Relaxed crystal structures

Ta7Ru6B8 (P6/m), relaxed in r2SCAN:
{"group": "P6/m", "cell": {"a": 9.525, "c": 3.104}, "sites": [["Ta", "1a", 0, 0, 0], ["Ta", "6j", 0.0866, 0.3626, 0], ["Ru", "6k", 0.1536, 0.6397, 0.5], ["B", "2c", "1/3", "2/3", 0], ["B", "6k", 0.0653, 0.8463, 0.5]]}

TaFeB4 (Cmmm), relaxed in r2SCAN:
{"group": "Cmmm", "cell": {"a": 7.042, "b": 8.947, "c": 3.132}, "sites": [["Ta", "4i", 0, 0.3037, 0], ["Fe", "4g", 0.1837, 0, 0], ["B", "4h", 0.3803, 0, 0.5], ["B", "4j", 0, 0.0944, 0.5], ["B", "8q", 0.2253, 0.1596, 0.5]]}

Ru2B9N9 (R3m), relaxed in r2SCAN:
{"group": "R3m", "cell": {"a": 2.567, "c": 71.082}, "sites": [["B", "3a", 0, 0, 0], ["B", "3a", 0, 0, 0.6959], ["B", "3a", 0, 0, 0.3919], ["B", "3a", 0, 0, 0.0879], ["B", "3a", 0, 0, 0.7839], ["B", "3a", 0, 0, 0.4798], ["B", "3a", 0, 0, 0.1758], ["B", "3a", 0, 0, 0.8718], ["B", "3a", 0, 0, 0.568], ["N", "3a", 0, 0, 0.6737], ["N", "3a", 0, 0, 0.3698], ["N", "3a", 0, 0, 0.0658], ["N", "3a", 0, 0, 0.7618], ["N", "3a", 0, 0, 0.4578], ["N", "3a", 0, 0, 0.1538], ["N", "3a", 0, 0, 0.8497], ["N", "3a", 0, 0, 0.5457], ["N", "3a", 0, 0, 0.2416], ["Ru", "3a", 0, 0, 0.2708], ["Ru", "3a", 0, 0, 0.9682]]}

Ta4B15 (P-6m2), relaxed in r2SCAN:
{"group": "P-6m2", "cell": {"a": 5.278, "c": 6.556}, "sites": [["Ta", "1e", "2/3", "1/3", 0], ["Ta", "1b", 0, 0, 0.5], ["Ta", "1d", "1/3", "2/3", 0.5], ["Ta", "1f", "2/3", "1/3", 0.5], ["B", "3j", 0.1179, 0.8821, 0], ["B", "12o", 0.3292, -0.0068, 0.2417]]}

TaB3 (C2/m), relaxed in r2SCAN:
{"group": "C2/m", "cell": {"a": 3.079, "b": 5.312, "c": 8.396, "beta": 93.89}, "sites": [["Ta", "4i", 0.0365, 0, 0.1965], ["B", "4g", 0, 0.3339, 0], ["B", "8j", 0.0852, 0.3286, 0.3984]]}

TaB3 (C2/m), relaxed in r2SCAN:
{"group": "C2/m", "cell": {"a": 5.329, "b": 3.071, "c": 8.394, "beta": 93.51}, "sites": [["Ta", "4i", 0.0189, 0, 0.1967], ["B", "4i", 0.3328, 0, 0.001], ["B", "4i", 0.384, 0, 0.4005], ["B", "4i", 0.7103, 0, 0.3953]]}

TiTaB6 (Cm), relaxed in r2SCAN:
{"group": "Cm", "cell": {"a": 3.065, "b": 5.282, "c": 8.247, "beta": 93.79}, "sites": [["Ta", "2a", 0.036, 0, 0.2017], ["Ti", "2a", 0.9707, 0, 0.81], ["B", "4b", 0.002, 0.3332, -0.0004], ["B", "4b", 0.0961, 0.3289, 0.4075], ["B", "4b", 0.9097, 0.3294, 0.6133]]}

TaB3 (P-62m), relaxed in r2SCAN:
{"group": "P-62m", "cell": {"a": 5.349, "c": 6.862}, "sites": [["Ta", "2c", "1/3", "2/3", 0], ["Ta", "1b", 0, 0, 0.5], ["Ta", "2d", "1/3", "2/3", 0.5], ["B", "3f", 0.1895, 0, 0], ["B", "6i", 0.3322, 0, 0.2496], ["B", "6i", 0.6656, 0, 0.2614]]}

TiTa2B6 (P6/mmm), relaxed in r2SCAN:
{"group": "P6/mmm", "cell": {"a": 3.074, "c": 9.796}, "sites": [["Ti", "1a", 0, 0, 0], ["Ta", "2e", 0, 0, 0.3327], ["B", "4h", "1/3", "2/3", 0.1611], ["B", "2d", "1/3", "2/3", 0.5]]}
